Relaxed structures: Pm-3m MgAg(100) on R-3c Ga2O3(01-12)

5 cells of MgAg(100) on 2 of Ga2O3(01-12), with [02-1] along [20-2-1]; the film is strained by +2.4% and −4.0% in the plane and +1.6% along its normal. The learned potential PET-MAD placed the film on the substrate, for up to three pairs of terminations. DFT then relaxed up to 6 Å on each side of the interface, with the rest of the substrate held and the rest of the film rigid, and the same atoms of each slab alone.

The interface (20 Ag, 40 Ga, 20 Mg and 60 O atoms), relaxed in r2SCAN+rVV10:
140
Lattice="4.9855 5.3197 0 -4.9855 5.3197 0 0 0 44.8" pbc="T T F"
O 0.734 3.525 7.139
O -3.223 6.185 7.139
O 1.763 6.185 7.139
O 0.734 8.844 7.139
Ga 2.32 2.64 7.564
Ga -4.808 5.299 7.564
Ga 0.178 5.299 7.564
Ga 2.32 7.96 7.564
O -0.957 1.434 8.128
O -1.532 4.095 8.128
O 3.454 4.095 8.128
O -0.957 6.754 8.128
Ga -0.043 2.933 8.939
Ga -2.447 5.594 8.94
Ga 2.539 5.594 8.94
Ga -0.043 8.253 8.939
O 1.713 2.186 9.371
O -4.201 4.846 9.37
O 0.785 4.846 9.37
O 1.713 7.506 9.371
O -0.766 3.087 10.724
O -1.725 5.749 10.725
O 3.261 5.749 10.725
O -0.766 8.406 10.724
Ga 0.003 4.985 11.094
Ga -2.495 7.646 11.096
Ga 2.491 7.646 11.096
Ga 0.003 10.305 11.094
O 0.98 1.133 11.853
O -3.473 3.793 11.853
O 1.513 3.793 11.853
O 0.98 6.453 11.853
Ga 0 2.605 12.617
Ga -2.493 5.265 12.617
Ga 2.493 5.265 12.617
Ga 0 7.925 12.617
O -0.756 4.502 12.954
O -1.736 7.162 12.954
O 3.249 7.162 12.954
O -0.756 9.822 12.954
O 0.756 2.76 14.382
O -3.249 5.42 14.382
O 1.736 5.42 14.382
O 0.756 8.08 14.382
Ga 0 4.657 14.719
Ga -2.493 7.317 14.719
Ga 2.493 7.317 14.719
Ga 0 9.977 14.719
O -1.513 3.469 15.484
O -0.98 6.129 15.484
O 4.005 6.129 15.484
O -1.513 8.789 15.484
Ga 0 2.281 16.248
Ga -2.493 4.941 16.248
Ga 2.493 4.941 16.248
Ga 0 7.601 16.248
O 0.756 4.178 16.585
O -3.249 6.838 16.585
O 1.736 6.838 16.585
O 0.756 9.498 16.585
O -0.756 2.437 18.013
O -1.736 5.097 18.013
O 3.249 5.097 18.013
O -0.756 7.757 18.013
Ga 0 4.333 18.35
Ga -2.493 6.993 18.35
Ga 2.493 6.993 18.35
Ga 0 9.653 18.35
O 1.515 3.142 19.122
O -4.008 5.819 19.075
O 0.982 5.798 19.138
O 1.507 8.449 19.126
Ga 0.046 1.96 19.877
Ga -2.515 4.637 19.853
Ga 2.498 4.58 19.912
Ga -0.016 7.274 19.897
O -0.793 3.835 20.185
O -1.732 6.516 20.238
O 3.296 6.491 20.163
O -0.733 9.16 20.252
O -3.268 4.827 21.556
O 0.745 2.165 21.688
O 1.674 4.774 21.677
O 0.847 7.388 21.693
Ga -0.122 4.021 21.922
Ga 2.601 6.732 21.854
Ga 0.102 9.361 22.029
Ga -2.538 6.555 22.061
O 3.901 5.448 22.694
O -1.474 8.056 22.709
O -1.464 2.784 22.818
O -0.946 5.445 22.827
Ga -0.009 7.009 23.43
Ga -0.114 1.505 23.522
Ga 2.495 4.166 23.488
O -3.293 6.297 23.895
O 0.701 8.922 23.857
Ga -2.478 4.416 24.184
O 0.55 6.547 25.113
O -0.536 1.591 25.282
Mg 1.996 5.185 25.923
Mg 0.342 8.566 25.857
Mg 1.318 1.624 25.959
Mg -1.491 2.829 26.372
Mg -0.814 5.853 26.39
Ag -1.782 8.21 27.586
Ag -2.961 4.743 27.76
Ag 4.219 5.669 27.826
Ag 0.456 3.904 27.91
Ag 1.423 6.945 28.043
Mg 1.289 1.636 29.366
Mg -0.778 5.918 29.43
Mg -1.608 2.744 29.47
Mg 0.25 9.009 29.495
Mg 2.32 4.816 29.574
Ag 0.296 3.76 31.101
Ag -2.695 4.824 31.101
Ag 4.285 5.888 31.101
Ag 1.293 6.952 31.101
Ag -1.698 8.015 31.101
Mg 1.293 1.632 32.769
Mg -1.698 2.696 32.769
Mg 2.291 4.824 32.769
Mg -0.701 5.888 32.769
Mg 0.296 9.079 32.769
Ag 0.294 3.761 34.41
Ag -2.697 4.825 34.41
Ag 4.282 5.889 34.41
Ag 1.291 6.953 34.41
Ag -1.7 8.017 34.41
Mg 1.292 1.631 36.095
Mg -1.699 2.695 36.095
Mg 2.29 4.823 36.095
Mg -0.702 5.887 36.095
Mg 0.295 9.078 36.095
Ag 0.295 3.759 37.677
Ag -2.696 4.823 37.677
Ag 4.283 5.887 37.677
Ag 1.292 6.951 37.677
Ag -1.699 8.015 37.677

The strained slab of Pm-3m MgAg(100) alone (20 Ag and 20 Mg atoms), relaxed in r2SCAN+rVV10:
40
Lattice="4.9855 5.3197 0 -4.9855 5.3197 0 0 0 25.6" pbc="T T F"
Mg 1.333 1.619 7.106
Mg -1.656 2.682 7.103
Mg 2.329 4.81 7.101
Mg -0.661 5.878 7.103
Mg 0.338 9.067 7.103
Ag -2.652 4.809 8.649
Ag 4.323 5.873 8.649
Ag 1.335 6.938 8.65
Ag -1.658 8.007 8.65
Ag 0.336 3.75 8.65
Mg 1.333 1.618 10.321
Mg -1.657 2.682 10.322
Mg 2.331 4.81 10.323
Mg -0.661 5.877 10.322
Mg 0.338 9.066 10.322
Ag 0.337 3.747 11.962
Ag -2.655 4.811 11.962
Ag 4.325 5.875 11.962
Ag 1.334 6.939 11.962
Ag -1.658 8.002 11.962
Mg 1.334 1.619 13.63
Mg -1.658 2.683 13.63
Mg 2.331 4.811 13.63
Mg -0.661 5.875 13.63
Mg 0.336 9.066 13.63
Ag 0.334 3.748 15.27
Ag -2.657 4.812 15.27
Ag 4.323 5.876 15.27
Ag 1.331 6.94 15.27
Ag -1.66 8.004 15.27
Mg 1.333 1.618 16.956
Mg -1.659 2.682 16.956
Mg 2.33 4.81 16.956
Mg -0.662 5.874 16.956
Mg 0.335 9.065 16.956
Ag 0.335 3.746 18.538
Ag -2.656 4.81 18.538
Ag 4.324 5.874 18.538
Ag 1.332 6.938 18.538
Ag -1.659 8.002 18.538

The interface (20 Ag, 40 Ga, 20 Mg and 60 O atoms), relaxed in r2SCAN+rVV10:
140
Lattice="4.9855 5.3197 0 -4.9855 5.3197 0 0 0 43.2" pbc="T T F"
O 0.734 3.525 6.539
O -3.223 6.185 6.538
O 1.763 6.185 6.538
O 0.734 8.844 6.539
Ga 2.32 2.64 6.964
Ga -4.808 5.299 6.963
Ga 0.178 5.299 6.963
Ga 2.32 7.96 6.964
O -0.957 1.434 7.528
O -1.532 4.095 7.527
O 3.454 4.095 7.527
O -0.957 6.754 7.528
Ga -0.043 2.933 8.339
Ga -2.447 5.594 8.339
Ga 2.539 5.594 8.339
Ga -0.043 8.253 8.339
O 1.713 2.186 8.771
O -4.201 4.846 8.77
O 0.785 4.846 8.77
O 1.713 7.506 8.771
O -0.766 3.087 10.124
O -1.725 5.749 10.124
O 3.261 5.749 10.124
O -0.766 8.406 10.124
Ga 0.003 4.985 10.493
Ga -2.495 7.646 10.495
Ga 2.491 7.646 10.495
Ga 0.003 10.305 10.493
O 0.98 1.133 11.252
O -3.473 3.793 11.252
O 1.513 3.793 11.252
O 0.98 6.453 11.252
Ga 0 2.605 12.017
Ga -2.493 5.265 12.017
Ga 2.493 5.265 12.017
Ga 0 7.925 12.017
O -0.756 4.502 12.354
O -1.736 7.162 12.354
O 3.249 7.162 12.354
O -0.756 9.822 12.354
O 0.756 2.76 13.782
O -3.249 5.42 13.782
O 1.736 5.42 13.782
O 0.756 8.08 13.782
Ga 0 4.657 14.119
Ga -2.493 7.317 14.119
Ga 2.493 7.317 14.119
Ga 0 9.977 14.119
O -1.513 3.469 14.883
O -0.98 6.129 14.883
O 4.005 6.129 14.883
O -1.513 8.789 14.883
Ga 0 2.281 15.648
Ga -2.493 4.941 15.648
Ga 2.493 4.941 15.648
Ga 0 7.601 15.648
O 0.756 4.178 15.985
O -3.249 6.838 15.985
O 1.736 6.838 15.985
O 0.756 9.498 15.985
O -0.756 2.437 17.413
O -1.736 5.097 17.413
O 3.249 5.097 17.413
O -0.756 7.757 17.413
Ga 0 4.333 17.75
Ga -2.493 6.993 17.75
Ga 2.493 6.993 17.75
Ga 0 9.653 17.75
O 1.514 3.145 18.498
O -4.007 5.804 18.494
O 0.979 5.801 18.5
O 1.512 8.462 18.5
Ga -0.002 1.947 19.264
Ga -2.484 4.611 19.252
Ga 2.49 4.609 19.265
Ga -0.004 7.265 19.261
O -0.762 3.851 19.619
O -1.74 6.521 19.621
O 3.25 6.505 19.623
O -0.759 9.172 19.627
O 0.725 2.092 21.012
O 1.74 4.743 21.016
O -3.262 4.774 20.981
O 0.775 7.407 20.994
Ga 0.007 3.949 21.395
Ga -2.538 6.695 21.372
Ga 2.521 6.665 21.392
Ga -0.011 9.355 21.384
O -1.517 2.815 22.191
O -0.968 5.456 22.16
O 3.984 5.469 22.199
O -1.516 8.13 22.179
Ga -2.537 4.333 22.768
Ga 0.065 6.984 22.777
Ga 2.4 4.316 22.857
Ga 0.026 1.612 23.078
O 0.762 3.456 23.225
O -3.222 6.144 23.199
O 1.718 6.118 23.241
O 0.783 8.799 23.161
Ag -2.324 7.519 24.992
Ag -0.738 3.358 25.117
Ag 3.465 5.743 25.123
Ag -3.642 4.384 25.281
Ag 0.404 6.459 25.372
Mg 1.466 4.311 26.744
Mg 0.429 1.301 26.761
Mg -1.619 5.436 26.831
Mg -0.68 8.685 26.799
Mg 2.419 7.673 26.895
Ag -3.666 4.456 28.413
Ag 3.38 5.498 28.439
Ag 0.409 6.512 28.404
Ag -0.56 3.366 28.476
Ag -2.599 7.575 28.467
Mg 0.385 1.228 30.083
Mg 1.382 4.42 30.083
Mg -1.609 5.484 30.083
Mg 2.379 7.612 30.083
Mg -0.612 8.676 30.083
Ag -0.612 3.356 31.751
Ag -3.604 4.42 31.751
Ag 3.376 5.484 31.751
Ag 0.385 6.548 31.751
Ag -2.607 7.612 31.751
Mg 0.384 1.227 33.377
Mg 1.381 4.419 33.377
Mg -1.61 5.483 33.377
Mg 2.378 7.611 33.377
Mg -0.613 8.675 33.377
Ag -0.612 3.357 35.062
Ag -3.603 4.421 35.062
Ag 3.376 5.485 35.062
Ag 0.385 6.549 35.062
Ag -2.606 7.612 35.062
Mg 0.384 1.228 36.638
Mg 1.381 4.42 36.638
Mg -1.61 5.484 36.638
Mg 2.378 7.612 36.638
Mg -0.613 8.675 36.638

The strained slab of Pm-3m MgAg(100) alone (20 Ag and 20 Mg atoms), relaxed in r2SCAN+rVV10:
40
Lattice="4.9855 5.3197 0 -4.9855 5.3197 0 0 0 25.6" pbc="T T F"
Ag -0.662 3.375 7.069
Ag -3.654 4.439 7.069
Ag 3.326 5.503 7.069
Ag 0.335 6.566 7.069
Ag -2.656 7.63 7.069
Mg 0.335 1.246 8.651
Mg 1.332 4.438 8.651
Mg -1.659 5.502 8.651
Mg 2.329 7.63 8.651
Mg -0.662 8.694 8.651
Ag -0.663 3.375 10.337
Ag -3.655 4.439 10.337
Ag 3.325 5.503 10.337
Ag 0.334 6.567 10.337
Ag -2.657 7.631 10.337
Mg 0.335 1.246 11.976
Mg 1.332 4.438 11.976
Mg -1.659 5.502 11.976
Mg 2.33 7.63 11.976
Mg -0.662 8.694 11.976
Ag -0.662 3.374 13.645
Ag -3.653 4.438 13.645
Ag 3.327 5.502 13.645
Ag 0.335 6.566 13.645
Ag -2.656 7.63 13.645
Mg 0.335 1.245 15.271
Mg 1.332 4.437 15.271
Mg -1.659 5.501 15.271
Mg 2.329 7.629 15.271
Mg -0.662 8.692 15.271
Ag -0.662 3.374 16.955
Ag -3.653 4.438 16.955
Ag 3.327 5.502 16.955
Ag 0.335 6.566 16.955
Ag -2.656 7.63 16.955
Mg 0.335 1.246 18.531
Mg 1.332 4.438 18.531
Mg -1.659 5.502 18.531
Mg 2.329 7.629 18.531
Mg -0.662 8.693 18.531
